Relaxed structures from a DFT study of F at the Σ9 (221)[1-10] symmetric tilt grain boundary in fcc Cu

They can include metastable forms and reference structures, such as a clean host or a free molecule. Learned potentials proposed many of the starting structures, and made any amorphous part.

A periodic cell (Cu160F), relaxed in r2SCAN with the first 24 atoms held:
161
Lattice="5.0567 7.5851 0 -5.0567 7.5851 0 0 0 24.3459" pbc="T T T"
Cu 0 0.867 0.545
Cu -2.528 8.452 0.545
Cu 0 8.452 0.545
Cu 2.528 8.452 0.545
Cu -1.264 2.915 1.049
Cu 1.264 2.915 1.049
Cu -1.264 10.5 1.049
Cu 1.264 10.5 1.049
Cu -2.529 5.087 1.557
Cu 0 5.087 1.557
Cu 2.529 5.087 1.557
Cu 0 12.672 1.557
Cu -3.793 8.88 22.789
Cu -1.264 8.88 22.789
Cu 1.264 8.88 22.789
Cu 3.793 8.88 22.789
Cu -2.529 6.708 23.297
Cu 0 6.707 23.297
Cu 2.529 6.708 23.297
Cu 0 14.293 23.297
Cu -1.264 4.66 23.801
Cu 1.264 4.66 23.801
Cu -1.264 12.245 23.801
Cu 1.264 12.245 23.801
Cu -3.79 7.139 2.208
Cu -1.262 7.141 2.207
Cu 1.269 7.14 2.205
Cu 3.797 7.138 2.206
Cu 0.007 1.671 2.848
Cu -2.523 9.257 2.853
Cu 0.007 9.257 2.851
Cu 2.536 9.257 2.851
Cu -1.257 3.806 3.372
Cu 1.271 3.806 3.372
Cu -1.257 11.389 3.378
Cu 1.271 11.39 3.378
Cu -2.521 5.897 3.973
Cu 0.009 5.9 3.97
Cu 2.539 5.896 3.973
Cu 0.008 13.479 3.979
Cu -3.784 7.985 4.602
Cu -1.255 7.99 4.601
Cu 1.278 7.99 4.6
Cu 3.806 7.984 4.601
Cu 0.013 2.525 5.164
Cu -2.519 10.116 5.177
Cu 0.013 10.116 5.176
Cu 2.545 10.116 5.174
Cu -1.251 4.638 5.743
Cu 1.278 4.638 5.744
Cu -1.251 12.219 5.761
Cu 1.279 12.219 5.761
Cu -2.515 6.724 6.37
Cu 0.017 6.731 6.363
Cu 2.549 6.724 6.369
Cu 0.016 14.303 6.384
Cu -3.778 8.825 6.956
Cu -1.25 8.839 6.954
Cu 1.286 8.839 6.952
Cu 3.813 8.825 6.954
Cu 0.02 3.353 7.49
Cu -2.515 10.956 7.535
Cu 0.02 10.958 7.538
Cu 2.553 10.956 7.532
Cu -1.249 5.474 8.134
Cu 1.294 5.475 8.135
Cu -1.241 13.046 8.169
Cu 1.285 13.047 8.168
Cu -2.521 7.567 8.741
Cu 0.024 7.574 8.729
Cu 2.566 7.567 8.739
Cu 0.022 15.13 8.77
Cu -1.248 2.085 9.298
Cu 1.296 2.084 9.299
Cu -1.242 9.694 9.297
Cu 1.29 9.694 9.296
Cu 0.029 4.137 9.757
Cu -2.508 4.213 9.921
Cu 2.559 4.215 9.928
Cu 0.026 11.802 9.944
Cu -1.29 6.38 10.503
Cu 1.344 6.375 10.507
Cu -3.772 6.265 10.617
Cu 3.826 6.265 10.616
Cu 0.033 0.853 11.105
Cu -2.49 8.437 11.113
Cu 2.553 8.435 11.111
Cu 0.033 8.466 11.089
Cu -1.232 10.505 11.628
Cu 1.295 10.506 11.628
Cu -1.277 2.839 11.654
Cu 1.337 2.845 11.652
F -0.018 4.896 11.674
Cu -2.506 6.701 12.727
Cu 2.54 6.7 12.724
Cu 0.017 14.297 12.724
Cu 0.018 6.822 12.78
Cu -1.233 12.242 13.234
Cu 1.267 12.242 13.235
Cu -1.32 4.613 13.389
Cu 1.353 4.619 13.375
Cu 0.022 10.058 13.739
Cu 0.022 2.462 13.771
Cu -2.497 10.054 13.76
Cu 2.538 10.051 13.762
Cu -3.776 8.005 14.416
Cu -1.258 8.015 14.437
Cu 1.294 8.013 14.438
Cu 3.811 8.004 14.416
Cu 0.015 13.481 15.049
Cu -2.525 5.906 15.071
Cu 0.015 5.899 15.07
Cu 2.556 5.905 15.068
Cu -1.246 3.745 15.63
Cu 1.275 3.747 15.623
Cu -1.247 11.343 15.574
Cu 1.279 11.342 15.575
Cu 0.015 1.656 16.198
Cu 2.544 9.249 16.194
Cu -2.515 9.251 16.193
Cu 0.015 9.258 16.188
Cu -3.782 7.16 16.821
Cu -1.252 7.163 16.827
Cu 1.276 7.162 16.828
Cu 3.805 7.16 16.82
Cu -2.519 5.035 17.392
Cu 0.011 5.039 17.402
Cu 2.541 5.035 17.391
Cu 0.012 12.618 17.378
Cu -1.253 2.923 17.982
Cu 1.274 2.924 17.98
Cu -1.254 10.515 17.966
Cu 1.277 10.515 17.966
Cu 0.008 0.838 18.596
Cu -2.521 8.427 18.595
Cu 0.009 8.43 18.592
Cu 2.538 8.426 18.596
Cu -3.786 6.317 19.172
Cu -1.256 6.321 19.176
Cu 1.273 6.32 19.176
Cu 3.802 6.317 19.171
Cu -2.521 4.193 19.744
Cu 0.008 4.193 19.748
Cu 2.535 4.193 19.744
Cu 0.008 11.777 19.738
Cu -1.259 2.102 20.375
Cu 1.268 2.103 20.374
Cu -1.26 9.689 20.369
Cu 1.27 9.689 20.37
Cu 0.004 0.01 20.972
Cu -2.524 7.597 20.971
Cu 0.005 7.599 20.971
Cu 2.533 7.596 20.972
Cu -1.26 5.464 21.496
Cu 1.268 5.463 21.497
Cu -1.26 13.047 21.494
Cu 1.267 13.047 21.494
Cu 0.002 3.346 22.142
Cu -2.527 10.931 22.14
Cu 0.001 10.931 22.138
Cu 2.53 10.931 22.14

A periodic cell (Cu159F), relaxed in r2SCAN with the first 24 atoms held:
160
Lattice="5.0567 7.5851 0 -5.0567 7.5851 0 0 0 24.3459" pbc="T T T"
Cu 0 0.867 0.545
Cu -2.528 8.452 0.545
Cu 0 8.452 0.545
Cu 2.528 8.452 0.545
Cu -1.264 2.915 1.049
Cu 1.264 2.915 1.049
Cu -1.264 10.5 1.049
Cu 1.264 10.5 1.049
Cu -2.529 5.087 1.557
Cu 0 5.087 1.557
Cu 2.529 5.087 1.557
Cu 0 12.672 1.557
Cu -3.793 8.88 22.789
Cu -1.264 8.88 22.789
Cu 1.264 8.88 22.789
Cu 3.793 8.88 22.789
Cu -2.529 6.708 23.297
Cu 0 6.707 23.297
Cu 2.529 6.708 23.297
Cu 0 14.293 23.297
Cu -1.264 4.66 23.801
Cu 1.264 4.66 23.801
Cu -1.264 12.245 23.801
Cu 1.264 12.245 23.801
Cu -3.789 7.141 2.217
Cu -1.261 7.143 2.22
Cu 1.268 7.142 2.219
Cu 3.796 7.14 2.219
Cu 0.007 1.673 2.859
Cu -2.521 9.261 2.862
Cu 0.007 9.261 2.862
Cu 2.536 9.258 2.86
Cu -1.256 3.81 3.383
Cu 1.273 3.81 3.386
Cu -1.256 11.395 3.389
Cu 1.272 11.394 3.386
Cu -2.52 5.9 3.988
Cu 0.01 5.901 3.989
Cu 2.539 5.899 3.993
Cu 0.01 13.484 3.992
Cu -3.78 7.991 4.62
Cu -1.252 7.992 4.622
Cu 1.277 7.991 4.62
Cu 3.806 7.989 4.621
Cu 0.014 2.536 5.187
Cu -2.513 10.122 5.198
Cu 0.014 10.122 5.197
Cu 2.544 10.122 5.187
Cu -1.248 4.644 5.769
Cu 1.281 4.642 5.777
Cu -1.248 12.226 5.784
Cu 1.279 12.225 5.776
Cu -2.51 6.728 6.399
Cu 0.019 6.73 6.4
Cu 2.549 6.728 6.403
Cu 0.019 14.312 6.403
Cu -3.775 8.842 6.976
Cu -1.244 8.841 6.979
Cu 1.287 8.842 6.977
Cu 3.814 8.84 6.976
Cu 0.021 3.38 7.548
Cu 2.553 10.965 7.548
Cu -2.508 10.972 7.571
Cu 0.024 10.971 7.571
Cu -1.239 5.469 8.182
Cu 1.294 5.471 8.189
Cu -1.238 13.049 8.2
Cu 1.284 13.053 8.189
Cu -5.03 7.569 8.781
Cu -2.502 7.565 8.771
Cu 0.024 7.567 8.774
Cu 2.555 7.57 8.781
Cu -1.235 2.109 9.31
Cu 1.297 2.124 9.315
Cu -1.236 9.721 9.315
Cu 1.288 9.71 9.314
Cu -2.498 4.227 9.947
Cu 0.033 4.228 9.949
Cu 2.575 4.221 10.018
Cu 0.014 11.804 10.021
Cu -3.761 6.277 10.612
Cu -1.232 6.281 10.613
Cu 1.296 6.28 10.612
Cu 3.824 6.296 10.591
Cu 0.032 0.865 11.133
Cu -2.531 8.425 11.057
Cu 0.075 8.432 11.064
Cu 2.57 8.45 11.132
Cu -1.227 2.915 11.628
Cu 1.256 2.925 11.633
Cu 1.346 10.51 11.632
F -1.248 9.786 12.139
Cu -1.243 12.096 12.515
Cu -2.506 6.702 12.713
Cu 0.024 6.701 12.713
Cu 2.57 6.669 12.71
Cu 0.005 14.255 12.71
Cu -1.242 4.663 13.225
Cu 1.308 4.658 13.223
Cu 1.265 12.243 13.22
Cu 0.017 2.496 13.743
Cu 2.564 10.082 13.742
Cu -2.556 10.113 13.819
Cu 0.078 10.115 13.811
Cu -3.779 8.004 14.377
Cu -1.242 7.993 14.438
Cu 1.296 8.006 14.375
Cu 3.816 8.013 14.381
Cu -2.514 5.895 15.031
Cu 0.026 5.896 15.031
Cu 2.568 5.876 15
Cu 0.001 13.459 14.998
Cu -1.243 11.369 15.52
Cu -1.244 3.77 15.57
Cu 1.282 3.773 15.572
Cu 1.289 11.359 15.57
Cu 0.017 1.671 16.165
Cu -2.511 9.258 16.17
Cu 0.021 9.26 16.167
Cu 2.551 9.256 16.164
Cu -3.782 7.16 16.782
Cu -1.248 7.159 16.808
Cu 1.286 7.162 16.782
Cu 3.809 7.156 16.775
Cu -2.514 5.04 17.369
Cu 0.017 5.041 17.369
Cu 2.546 5.04 17.355
Cu 0.013 12.624 17.355
Cu -1.25 10.521 17.941
Cu -1.249 2.932 17.951
Cu 1.276 2.933 17.953
Cu 1.282 10.518 17.952
Cu 0.01 0.84 18.567
Cu -2.52 8.429 18.57
Cu 0.015 8.43 18.569
Cu 2.543 8.425 18.568
Cu 3.804 6.321 19.147
Cu -3.782 6.322 19.152
Cu -1.254 6.321 19.161
Cu 1.276 6.323 19.152
Cu -2.518 4.196 19.729
Cu 0.009 4.197 19.73
Cu 2.539 4.197 19.722
Cu 0.01 11.782 19.722
Cu -1.258 2.103 20.356
Cu 1.27 2.104 20.358
Cu -1.257 9.689 20.353
Cu 1.272 9.689 20.357
Cu 0.006 0.012 20.958
Cu -2.523 7.6 20.96
Cu 0.006 7.6 20.96
Cu 2.535 7.598 20.959
Cu -1.26 5.466 21.49
Cu 1.27 5.465 21.484
Cu 1.269 13.049 21.485
Cu -1.259 13.05 21.483
Cu 0.002 3.348 22.129
Cu -2.525 10.934 22.126
Cu 0.002 10.933 22.126
Cu 2.53 10.933 22.129

A periodic cell (Cu160F), relaxed in r2SCAN with the first 24 atoms held:
161
Lattice="5.0567 7.5851 0 -5.0567 7.5851 0 0 0 24.3459" pbc="T T T"
Cu 0 0.867 0.545
Cu -2.528 8.452 0.545
Cu 0 8.452 0.545
Cu 2.528 8.452 0.545
Cu -1.264 2.915 1.049
Cu 1.264 2.915 1.049
Cu -1.264 10.5 1.049
Cu 1.264 10.5 1.049
Cu -2.529 5.087 1.557
Cu 0 5.087 1.557
Cu 2.529 5.087 1.557
Cu 0 12.672 1.557
Cu -3.793 8.88 22.789
Cu -1.264 8.88 22.789
Cu 1.264 8.88 22.789
Cu 3.793 8.88 22.789
Cu -2.529 6.708 23.297
Cu 0 6.707 23.297
Cu 2.529 6.708 23.297
Cu 0 14.293 23.297
Cu -1.264 4.66 23.801
Cu 1.264 4.66 23.801
Cu -1.264 12.245 23.801
Cu 1.264 12.245 23.801
Cu -3.789 7.139 2.207
Cu -1.261 7.139 2.207
Cu 1.268 7.14 2.206
Cu 3.797 7.139 2.204
Cu 0.009 1.671 2.849
Cu -2.523 9.257 2.849
Cu 2.537 9.258 2.85
Cu 0.007 9.258 2.851
Cu -1.256 3.807 3.374
Cu 1.272 3.806 3.371
Cu -1.256 11.391 3.374
Cu 1.273 11.39 3.378
Cu -2.52 5.896 3.977
Cu 0.008 5.898 3.972
Cu 2.54 5.898 3.971
Cu 0.011 13.481 3.976
Cu -3.779 7.985 4.604
Cu -1.254 7.988 4.599
Cu 1.277 7.99 4.598
Cu 3.809 7.988 4.597
Cu 0.017 2.531 5.168
Cu -2.515 10.116 5.169
Cu 0.014 10.117 5.175
Cu 2.546 10.117 5.174
Cu 1.28 4.639 5.743
Cu -1.249 4.634 5.755
Cu -1.247 12.22 5.754
Cu 1.281 12.218 5.763
Cu -2.511 6.72 6.377
Cu 0.015 6.729 6.362
Cu 2.551 6.729 6.361
Cu 0.021 14.305 6.376
Cu -1.251 8.838 6.949
Cu 1.285 8.841 6.948
Cu 3.822 8.838 6.947
Cu -3.772 8.829 6.954
Cu 0.029 3.366 7.516
Cu -2.513 10.951 7.515
Cu 0.021 10.953 7.54
Cu 2.552 10.952 7.54
Cu 1.289 5.478 8.132
Cu -1.235 13.055 8.15
Cu -1.243 5.469 8.151
Cu 1.29 13.036 8.169
Cu -5.02 7.548 8.747
Cu -2.512 7.548 8.748
Cu 0 7.588 8.72
Cu 2.582 7.588 8.718
Cu -1.233 2.095 9.299
Cu 1.292 2.089 9.303
Cu -1.24 9.68 9.299
Cu 1.292 9.69 9.305
Cu -0.022 4.176 9.839
Cu 2.611 4.175 9.834
Cu -2.498 4.213 9.953
Cu 0.031 11.798 9.953
Cu 1.295 6.498 10.443
Cu -3.762 6.257 10.602
Cu -1.24 6.286 10.58
Cu 3.832 6.288 10.577
Cu 0.016 0.812 11.086
Cu -2.474 8.398 11.086
Cu 0.026 8.465 11.126
Cu 2.572 8.464 11.124
F 1.311 4.766 11.491
Cu -1.229 2.895 11.64
Cu -1.232 10.481 11.64
Cu 1.298 10.504 11.633
Cu 1.296 2.7 11.708
Cu -2.502 6.68 12.715
Cu 0.007 6.729 12.742
Cu 2.569 6.73 12.742
Cu 0.02 14.264 12.715
Cu 1.289 12.23 13.246
Cu -1.256 4.641 13.271
Cu -1.222 12.226 13.274
Cu 1.289 4.596 13.486
Cu 0.031 10.057 13.744
Cu 2.552 10.057 13.744
Cu 0.005 2.467 13.795
Cu -2.48 10.051 13.796
Cu -3.77 8 14.4
Cu -1.245 8 14.42
Cu 1.288 8.005 14.414
Cu 3.821 8 14.421
Cu -2.514 5.896 15.054
Cu 0.006 5.907 15.08
Cu 2.564 5.908 15.081
Cu 0.029 13.482 15.054
Cu -1.243 3.758 15.593
Cu -1.245 11.343 15.594
Cu 1.285 11.34 15.576
Cu 1.284 3.737 15.675
Cu 0.019 1.651 16.199
Cu -2.509 9.236 16.199
Cu 0.017 9.251 16.18
Cu 2.55 9.251 16.18
Cu -3.776 7.157 16.818
Cu -1.251 7.16 16.824
Cu 1.28 7.166 16.824
Cu 3.813 7.16 16.826
Cu -2.513 5.032 17.382
Cu 0.012 5.04 17.406
Cu 2.547 5.041 17.407
Cu 0.016 12.618 17.383
Cu -1.248 2.925 17.968
Cu 1.278 2.918 17.997
Cu -1.253 10.511 17.968
Cu 1.279 10.51 17.961
Cu 0.012 0.837 18.599
Cu -2.517 8.422 18.598
Cu 0.011 8.429 18.59
Cu 2.542 8.428 18.59
Cu -3.781 6.314 19.169
Cu -1.255 6.319 19.176
Cu 1.275 6.323 19.178
Cu 3.806 6.319 19.177
Cu -2.518 4.19 19.738
Cu 0.009 4.193 19.75
Cu 0.01 11.775 19.738
Cu 2.539 4.193 19.75
Cu -1.257 2.103 20.371
Cu 1.271 2.101 20.38
Cu -1.258 9.688 20.37
Cu 1.271 9.688 20.368
Cu 0.007 0.009 20.973
Cu -2.523 7.595 20.972
Cu 0.006 7.598 20.971
Cu 2.535 7.598 20.971
Cu -1.26 5.462 21.496
Cu 1.269 5.464 21.497
Cu -1.259 13.047 21.496
Cu 1.269 13.046 21.493
Cu 0.002 3.346 22.142
Cu -2.526 10.931 22.143
Cu 0.003 10.931 22.138
Cu 2.53 10.931 22.138

A periodic cell (Cu160F), relaxed in r2SCAN with the first 24 atoms held:
161
Lattice="5.0567 7.5851 0 -5.0567 7.5851 0 0 0 24.3459" pbc="T T T"
Cu 0 0.867 0.545
Cu -2.528 8.452 0.545
Cu 0 8.452 0.545
Cu 2.528 8.452 0.545
Cu -1.264 2.915 1.049
Cu 1.264 2.915 1.049
Cu -1.264 10.5 1.049
Cu 1.264 10.5 1.049
Cu -2.529 5.087 1.557
Cu 0 5.087 1.557
Cu 2.529 5.087 1.557
Cu 0 12.672 1.557
Cu -3.793 8.88 22.789
Cu -1.264 8.88 22.789
Cu 1.264 8.88 22.789
Cu 3.793 8.88 22.789
Cu -2.529 6.708 23.297
Cu 0 6.707 23.297
Cu 2.529 6.708 23.297
Cu 0 14.293 23.297
Cu -1.264 4.66 23.801
Cu 1.264 4.66 23.801
Cu -1.264 12.245 23.801
Cu 1.264 12.245 23.801
Cu -3.789 7.128 2.196
Cu -1.26 7.129 2.203
Cu 1.268 7.129 2.207
Cu 3.795 7.127 2.199
Cu 0.007 1.654 2.843
Cu -2.523 9.239 2.844
Cu 2.535 9.235 2.849
Cu 0.007 9.236 2.85
Cu -1.257 3.78 3.371
Cu 1.272 3.784 3.37
Cu -1.256 11.365 3.371
Cu 1.272 11.361 3.371
Cu -2.52 5.861 3.959
Cu 0.008 5.868 3.974
Cu 2.539 5.868 3.972
Cu 0.01 13.446 3.958
Cu -3.782 7.946 4.58
Cu -1.255 7.948 4.591
Cu 1.276 7.948 4.607
Cu 3.805 7.947 4.589
Cu 0.013 2.491 5.158
Cu -2.514 10.076 5.159
Cu 0.016 10.069 5.17
Cu 2.541 10.068 5.17
Cu -1.248 4.584 5.748
Cu 1.279 4.595 5.747
Cu -1.25 12.17 5.747
Cu 1.28 12.164 5.743
Cu -2.514 6.646 6.341
Cu 0.019 14.231 6.339
Cu 0.012 6.67 6.378
Cu 2.55 6.669 6.376
Cu -3.773 8.774 6.904
Cu -1.242 8.777 6.931
Cu 3.809 8.775 6.93
Cu 1.283 8.769 6.966
Cu 0.027 3.307 7.511
Cu -2.514 10.894 7.51
Cu 0.026 10.897 7.519
Cu 2.546 10.895 7.519
Cu -1.244 5.378 8.165
Cu 1.286 5.41 8.157
Cu 1.287 12.938 8.176
Cu -1.239 12.963 8.164
Cu -2.512 7.441 8.64
Cu 0.03 15.025 8.637
Cu 0.003 7.489 8.76
Cu 2.572 7.487 8.757
Cu 1.292 1.995 9.241
Cu -1.257 2.058 9.252
Cu -1.218 9.646 9.251
Cu 1.291 9.638 9.288
Cu -0.003 4.119 9.864
Cu 2.588 4.122 9.863
Cu -2.489 4.118 9.989
Cu 0.018 11.703 9.989
Cu -1.212 6.136 10.64
Cu 3.8 6.137 10.64
Cu -3.763 6.161 10.615
Cu 1.294 6.274 10.561
Cu -0.078 0.686 10.819
Cu -2.38 8.273 10.822
Cu 0.056 8.395 11.073
Cu 2.542 8.392 11.071
F 1.294 3.786 11.478
Cu -1.178 2.745 11.698
Cu -1.286 10.335 11.696
Cu 1.298 10.435 11.666
Cu -3.762 9.253 12.369
Cu 0.033 6.718 12.724
Cu 2.535 6.719 12.724
Cu -2.514 6.859 12.709
Cu 0.026 14.446 12.709
Cu 1.284 12.34 13.143
Cu -1.302 4.713 13.166
Cu -1.186 12.3 13.171
Cu 1.284 4.636 13.326
Cu 0.048 10.172 13.783
Cu 2.529 10.171 13.784
Cu -0.083 2.639 13.983
Cu -2.397 10.228 13.986
Cu -1.226 8.083 14.414
Cu 1.284 8.076 14.387
Cu 3.794 8.083 14.415
Cu -3.772 8.112 14.496
Cu 0.011 5.939 15.029
Cu 2.553 5.94 15.031
Cu -2.52 5.976 15.018
Cu 0.029 13.562 15.019
Cu -1.284 3.88 15.638
Cu 1.284 11.445 15.57
Cu -1.206 11.469 15.642
Cu 1.282 3.846 15.675
Cu 0.02 9.326 16.181
Cu 2.541 9.326 16.181
Cu 0.006 1.73 16.263
Cu -2.501 9.316 16.264
Cu -3.779 7.215 16.828
Cu -1.249 7.212 16.798
Cu 1.277 7.217 16.791
Cu 3.804 7.213 16.799
Cu -2.523 5.109 17.395
Cu 0.009 5.108 17.409
Cu 2.547 5.109 17.411
Cu 0.024 12.696 17.398
Cu -1.259 2.988 17.989
Cu 1.276 2.987 18.013
Cu -1.245 10.574 17.989
Cu 1.277 10.572 17.96
Cu 0.006 0.879 18.609
Cu -2.516 8.464 18.609
Cu 0.011 8.472 18.577
Cu 2.537 8.472 18.577
Cu -3.782 6.362 19.186
Cu -1.256 6.366 19.176
Cu 1.274 6.368 19.174
Cu 3.805 6.366 19.177
Cu -2.522 4.23 19.745
Cu 0.011 11.816 19.746
Cu 0.006 4.235 19.756
Cu 2.54 4.235 19.757
Cu -1.261 2.132 20.373
Cu 1.269 2.13 20.382
Cu -1.257 9.718 20.372
Cu 1.27 9.717 20.362
Cu 0.005 0.035 20.979
Cu -2.522 7.621 20.979
Cu 0.006 7.623 20.968
Cu 2.533 7.623 20.968
Cu -1.261 5.482 21.498
Cu 1.269 5.485 21.499
Cu -1.259 13.068 21.498
Cu 1.268 13.065 21.5
Cu 0.001 3.357 22.143
Cu -2.526 10.942 22.144
Cu 0.002 10.94 22.14
Cu 2.529 10.94 22.14

A periodic cell (Cu159F), relaxed in r2SCAN with the first 24 atoms held:
160
Lattice="5.0567 7.5851 0 -5.0567 7.5851 0 0 0 24.3459" pbc="T T T"
Cu 0 0.867 0.545
Cu -2.528 8.452 0.545
Cu 0 8.452 0.545
Cu 2.528 8.452 0.545
Cu -1.264 2.915 1.049
Cu 1.264 2.915 1.049
Cu -1.264 10.5 1.049
Cu 1.264 10.5 1.049
Cu -2.529 5.087 1.557
Cu 0 5.087 1.557
Cu 2.529 5.087 1.557
Cu 0 12.672 1.557
Cu -3.793 8.88 22.789
Cu -1.264 8.88 22.789
Cu 1.264 8.88 22.789
Cu 3.793 8.88 22.789
Cu -2.529 6.708 23.297
Cu 0 6.707 23.297
Cu 2.529 6.708 23.297
Cu 0 14.293 23.297
Cu -1.264 4.66 23.801
Cu 1.264 4.66 23.801
Cu -1.264 12.245 23.801
Cu 1.264 12.245 23.801
Cu -3.791 7.14 2.215
Cu -1.261 7.14 2.215
Cu 1.267 7.14 2.215
Cu 3.795 7.139 2.214
Cu 0.004 1.671 2.857
Cu -2.524 9.257 2.856
Cu 0.005 9.256 2.857
Cu 2.533 9.256 2.857
Cu -1.259 3.806 3.38
Cu 1.27 3.805 3.383
Cu -1.26 11.39 3.383
Cu 1.269 11.391 3.381
Cu -2.522 5.897 3.983
Cu 0.007 5.896 3.986
Cu 2.535 5.895 3.986
Cu 0.005 13.481 3.986
Cu -3.783 7.988 4.616
Cu -1.258 7.988 4.616
Cu 1.274 7.986 4.614
Cu 3.801 7.986 4.614
Cu 0.01 2.53 5.184
Cu -2.518 10.111 5.189
Cu 0.011 10.116 5.184
Cu 2.539 10.116 5.183
Cu -1.254 4.636 5.766
Cu 1.276 4.634 5.769
Cu -1.255 12.218 5.77
Cu 1.276 12.221 5.767
Cu -2.516 6.724 6.398
Cu 0.009 6.729 6.386
Cu 2.542 6.724 6.392
Cu 0.016 14.313 6.388
Cu -3.78 8.83 6.978
Cu -1.251 8.832 6.979
Cu 1.276 8.836 6.968
Cu 3.808 8.837 6.969
Cu 0.026 3.374 7.547
Cu 0.003 10.959 7.547
Cu 2.543 10.959 7.543
Cu -2.514 10.96 7.564
Cu -1.246 5.469 8.173
Cu 1.288 5.457 8.162
Cu -1.254 13.041 8.164
Cu 1.279 13.054 8.173
Cu 0.025 7.545 8.778
Cu -2.512 7.558 8.789
Cu 2.546 7.555 8.768
Cu 0.008 15.129 8.779
Cu -1.244 2.103 9.303
Cu 1.284 2.102 9.3
Cu -1.249 9.688 9.3
Cu 1.281 9.688 9.303
Cu -2.508 4.224 9.947
Cu -0.005 4.214 9.908
Cu 0.046 11.798 9.909
Cu -3.77 6.27 10.619
Cu -1.247 6.272 10.619
Cu 1.255 6.313 10.59
Cu 3.843 6.312 10.59
F 2.542 4.562 10.741
Cu 0.038 0.869 11.126
Cu 2.553 8.447 11.117
Cu -2.505 8.472 11.118
Cu 0.011 8.454 11.124
Cu -1.241 2.917 11.617
Cu 1.264 2.929 11.61
Cu -1.219 10.514 11.61
Cu 1.289 10.502 11.617
Cu -2.513 6.715 12.711
Cu 0.028 6.698 12.719
Cu 2.543 6.727 12.74
Cu 0.003 14.282 12.72
Cu -1.247 4.662 13.214
Cu 1.28 12.247 13.215
Cu 1.271 4.651 13.294
Cu -1.238 12.237 13.293
Cu 0.021 2.486 13.721
Cu -2.511 10.072 13.718
Cu 0.015 10.072 13.722
Cu 2.547 10.073 13.723
Cu -3.777 8.016 14.389
Cu -1.25 8.017 14.389
Cu 1.274 8.026 14.398
Cu 3.814 8.025 14.398
Cu -2.514 5.9 15.028
Cu 0.007 5.908 15.046
Cu 2.542 5.909 15.049
Cu 0.021 13.493 15.047
Cu -1.25 3.764 15.554
Cu 1.279 3.758 15.582
Cu -1.253 11.343 15.581
Cu 1.276 11.349 15.554
Cu 0.015 1.675 16.164
Cu -2.516 9.255 16.163
Cu 0.01 9.259 16.164
Cu 2.541 9.262 16.165
Cu -3.78 7.168 16.8
Cu -1.257 7.168 16.799
Cu 1.274 7.171 16.801
Cu 3.803 7.171 16.802
Cu -2.519 5.039 17.363
Cu 0.008 5.041 17.369
Cu 2.538 5.042 17.374
Cu 0.01 12.626 17.37
Cu -1.255 2.933 17.947
Cu 1.273 10.518 17.948
Cu 1.273 2.93 17.956
Cu -1.256 10.516 17.956
Cu 0.007 0.847 18.575
Cu -2.521 8.432 18.577
Cu 0.006 8.432 18.575
Cu 2.535 8.433 18.577
Cu -3.785 6.323 19.157
Cu -1.258 6.323 19.157
Cu 1.271 6.325 19.159
Cu 3.799 6.324 19.16
Cu -2.522 4.196 19.726
Cu 0.006 4.197 19.728
Cu 2.534 4.197 19.73
Cu 0.006 11.782 19.727
Cu -1.259 2.107 20.358
Cu 1.267 2.105 20.362
Cu -1.26 9.691 20.362
Cu 1.268 9.692 20.358
Cu 0.004 0.015 20.962
Cu -2.525 7.6 20.962
Cu 0.004 7.6 20.963
Cu 2.532 7.601 20.963
Cu -1.262 5.465 21.487
Cu 1.267 5.466 21.488
Cu -1.261 13.05 21.488
Cu 1.267 13.05 21.487
Cu 0.001 3.349 22.131
Cu -2.527 10.933 22.132
Cu 0.002 10.934 22.131
Cu 2.53 10.932 22.131
